Relaxed surfaces of La2Ti2O7 (Cmc21)

Miller indices refer to the conventional cell with roughly a = 3.9 Å, b = 25.6 Å, c = 5.6 Å. A slab's termination, or an adsorbate's site, needn't be the most stable one. Unless it was free, the lattice is the bulk crystal's, which may come from another functional.

A (110) slab (8 La, 28 O and 8 Ti atoms), relaxed in r2SCAN with the first 18 atoms held:
44
Lattice="5.5814 0 0 0 12.9455 0 0 0 23.2813" pbc="T T F"
O 2.799 3.885 10.302
La 0.471 5.115 10.49
O 4.621 7.098 10.793
O 1.719 7.53 10.859
Ti 0.241 8.527 11.011
O 3.864 9.691 11.189
O 1.03 10.316 11.284
Ti 2.813 11.113 11.406
O 4.265 12.37 11.598
O 1.475 12.931 11.683
Ti 0.022 1.243 11.875
O 3.821 2.04 11.997
O 1.073 2.665 12.093
Ti 3.032 3.828 12.27
O 4.509 4.826 12.423
O 1.83 5.257 12.489
La 3.262 7.241 12.791
O 0.008 8.47 12.979
O 0.281 0.092 7.623
O 3.939 2.611 7.949
Ti 5.557 1.77 8.147
O 1.383 2.854 8.4
Ti 3.005 4.259 8.539
O 1.868 5.705 8.508
O 4.424 5.412 8.638
La 3.372 7.518 8.985
O 5.46 9.038 9.209
La 0.058 11.504 9.426
O 2.599 11.762 9.588
O 5.299 1.17 9.899
La 2.764 1.214 9.964
La 5.555 11.142 13.317
O 2.508 11.185 13.383
O 5.39 0.593 13.694
La 2.848 0.851 13.855
O 2.67 3.318 14.073
La 0.582 4.838 14.296
O 1.633 6.944 14.643
Ti 0.215 8.097 14.742
O 4.659 6.65 14.773
O 4.173 9.502 14.881
Ti 2.766 10.586 15.134
O 1.148 9.744 15.333
O 3.072 12.263 15.659

A (110) slab with OH added as an adsorbate (1 H, 8 La, 29 O and 8 Ti atoms, net moment 1 μB), relaxed in r2SCAN with the first 25 atoms held:
46
Lattice="5.5814 0 0 0 12.9455 0 0 0 23.2813" pbc="T T F"
O 0.281 0.092 6.373
O 3.939 2.611 6.699
Ti 5.557 1.77 6.897
O 1.383 2.854 7.15
Ti 3.005 4.259 7.289
O 1.868 5.705 7.258
O 4.424 5.412 7.388
La 3.372 7.518 7.735
O 5.46 9.038 7.959
La 0.058 11.504 8.176
O 2.599 11.762 8.338
O 5.299 1.17 8.649
La 2.764 1.214 8.714
O 2.799 3.885 9.052
La 0.471 5.115 9.24
O 4.621 7.098 9.543
O 1.719 7.53 9.609
Ti 0.241 8.527 9.761
O 3.864 9.691 9.939
O 1.03 10.316 10.034
Ti 2.813 11.113 10.156
O 4.265 12.37 10.348
O 1.475 12.931 10.433
Ti 0.022 1.243 10.625
O 3.821 2.04 10.747
O 1.059 2.691 10.594
Ti 2.983 3.743 11.15
O 1.801 5.274 11.267
O 4.475 4.82 11.353
La 3.237 7.212 11.676
O 0.223 8.44 11.753
O 2.474 11.121 12.13
La 5.551 11.052 12.102
O 5.313 0.831 12.493
La 2.83 0.721 12.641
O 2.535 3.185 12.849
La 0.525 4.822 13.088
O 1.672 6.867 13.515
Ti 0.292 8.054 13.523
O 4.074 9.303 13.451
O 4.692 6.634 13.586
Ti 2.818 10.497 13.84
O 0.914 12.607 13.89
O 1.152 9.683 14.166
O 3.687 12.029 14.241
H 0.09 12.62 14.412

A (110) slab with OH added as an adsorbate (1 H, 8 La, 29 O and 8 Ti atoms, net moment 1 μB), relaxed in r2SCAN with the first 25 atoms held:
46
Lattice="5.5814 0 0 0 12.9455 0 0 0 23.2813" pbc="T T F"
O 0.281 0.092 6.373
O 3.939 2.611 6.699
Ti 5.557 1.77 6.897
O 1.383 2.854 7.15
Ti 3.005 4.259 7.289
O 1.868 5.705 7.258
O 4.424 5.412 7.388
La 3.372 7.518 7.735
O 5.46 9.038 7.959
La 0.058 11.504 8.176
O 2.599 11.762 8.338
O 5.299 1.17 8.649
La 2.764 1.214 8.714
O 2.799 3.885 9.052
La 0.471 5.115 9.24
O 4.621 7.098 9.543
O 1.719 7.53 9.609
Ti 0.241 8.527 9.761
O 3.864 9.691 9.939
O 1.03 10.316 10.034
Ti 2.813 11.113 10.156
O 4.265 12.37 10.348
O 1.475 12.931 10.433
Ti 0.022 1.243 10.625
O 3.821 2.04 10.747
O 1.019 2.706 10.531
Ti 2.914 3.755 11.124
O 1.736 5.269 11.262
O 4.403 4.832 11.359
La 3.2 7.157 11.685
O 0.181 8.441 11.748
La 5.552 10.989 12.047
O 2.474 11.193 12.148
O 0.151 0.588 12.489
La 2.883 0.839 12.724
O 2.381 3.201 12.791
La 0.406 4.698 13.106
O 1.635 6.887 13.532
Ti 0.261 8.04 13.527
O 4.129 9.441 13.523
O 4.637 6.663 13.581
O 4.882 2.299 13.761
Ti 2.766 10.549 13.869
O 1.12 9.759 14.104
H 5.308 1.724 14.408
O 3.207 12.197 14.423

A (110) slab (8 La, 28 O and 8 Ti atoms), relaxed in r2SCAN with the first 25 atoms held:
44
Lattice="5.5814 0 0 0 12.9455 0 0 0 23.2813" pbc="T T F"
O 0.281 0.092 6.373
O 3.939 2.611 6.699
Ti 5.557 1.77 6.897
O 1.383 2.854 7.15
Ti 3.005 4.259 7.289
O 1.868 5.705 7.258
O 4.424 5.412 7.388
La 3.372 7.518 7.735
O 5.46 9.038 7.959
La 0.058 11.504 8.176
O 2.599 11.762 8.338
O 5.299 1.17 8.649
La 2.764 1.214 8.714
O 2.799 3.885 9.052
La 0.471 5.115 9.24
O 4.621 7.098 9.543
O 1.719 7.53 9.609
Ti 0.241 8.527 9.761
O 3.864 9.691 9.939
O 1.03 10.316 10.034
Ti 2.813 11.113 10.156
O 4.265 12.37 10.348
O 1.475 12.931 10.433
Ti 0.022 1.243 10.625
O 3.821 2.04 10.747
O 1.06 2.704 10.611
Ti 2.98 3.749 11.152
O 1.803 5.295 11.27
O 4.472 4.841 11.365
La 3.231 7.216 11.66
O 0.153 8.461 11.742
La 5.564 11.118 12.039
O 2.487 11.194 12.152
O 5.411 0.616 12.446
La 2.895 0.758 12.608
O 2.543 3.212 12.852
La 0.525 4.89 13.095
O 1.643 6.946 13.503
Ti 0.243 8.128 13.518
O 4.155 9.46 13.55
O 4.658 6.701 13.589
Ti 2.775 10.56 13.886
O 1.131 9.777 14.131
O 3.165 12.208 14.423

A (110) slab (8 La, 28 O and 8 Ti atoms), relaxed in HSE06+D4 with the first 25 atoms held:
44
Lattice="5.5814 0 0 0 12.9455 0 0 0 23.2813" pbc="T T F"
O 0.281 0.092 6.373
O 3.939 2.611 6.699
Ti 5.557 1.77 6.897
O 1.383 2.854 7.15
Ti 3.005 4.259 7.289
O 1.868 5.705 7.258
O 4.424 5.412 7.388
La 3.372 7.518 7.735
O 5.46 9.038 7.959
La 0.058 11.504 8.176
O 2.599 11.762 8.338
O 5.299 1.17 8.649
La 2.764 1.214 8.714
O 2.799 3.885 9.052
La 0.471 5.115 9.24
O 4.621 7.098 9.543
O 1.719 7.53 9.609
Ti 0.241 8.527 9.761
O 3.864 9.691 9.939
O 1.03 10.316 10.034
Ti 2.813 11.113 10.156
O 4.265 12.37 10.348
O 1.475 12.931 10.433
Ti 0.022 1.243 10.625
O 3.821 2.04 10.747
O 1.059 2.685 10.591
Ti 2.976 3.737 11.134
O 1.805 5.277 11.237
O 4.463 4.832 11.351
La 3.247 7.18 11.614
O 0.099 8.473 11.709
La 5.58 11.13 12.009
O 2.496 11.2 12.125
O 5.404 0.617 12.421
La 2.899 0.754 12.574
O 2.528 3.211 12.813
La 0.529 4.916 13.052
O 1.63 6.963 13.415
Ti 0.239 8.143 13.468
O 4.665 6.727 13.556
O 4.203 9.527 13.55
Ti 2.79 10.573 13.853
O 1.176 9.751 14.073
O 3.122 12.219 14.392

A (110) slab with OH added as an adsorbate (1 H, 8 La, 29 O and 8 Ti atoms, net moment 1 μB), relaxed in HSE06+D4 with the first 25 atoms held:
46
Lattice="5.5814 0 0 0 12.9455 0 0 0 23.2813" pbc="T T F"
O 0.281 0.092 6.373
O 3.939 2.611 6.699
Ti 5.557 1.77 6.897
O 1.383 2.854 7.15
Ti 3.005 4.259 7.289
O 1.868 5.705 7.258
O 4.424 5.412 7.388
La 3.372 7.518 7.735
O 5.46 9.038 7.959
La 0.058 11.504 8.176
O 2.599 11.762 8.338
O 5.299 1.17 8.649
La 2.764 1.214 8.714
O 2.799 3.885 9.052
La 0.471 5.115 9.24
O 4.621 7.098 9.543
O 1.719 7.53 9.609
Ti 0.241 8.527 9.761
O 3.864 9.691 9.939
O 1.03 10.316 10.034
Ti 2.813 11.113 10.156
O 4.265 12.37 10.348
O 1.475 12.931 10.433
Ti 0.022 1.243 10.625
O 3.821 2.04 10.747
O 1.017 2.687 10.524
Ti 2.925 3.743 11.105
O 1.749 5.254 11.23
O 4.406 4.825 11.34
La 3.221 7.125 11.634
O 0.118 8.461 11.716
La 5.563 11.001 12.016
O 2.484 11.195 12.123
O 0.091 0.598 12.487
La 2.856 0.829 12.67
O 2.382 3.205 12.754
La 0.429 4.731 13.056
O 1.618 6.902 13.443
O 4.641 6.689 13.543
Ti 0.257 8.055 13.478
O 4.177 9.521 13.543
O 4.906 2.269 13.694
Ti 2.773 10.568 13.843
O 1.161 9.731 14.044
H 5.291 1.726 14.389
O 3.121 12.221 14.399
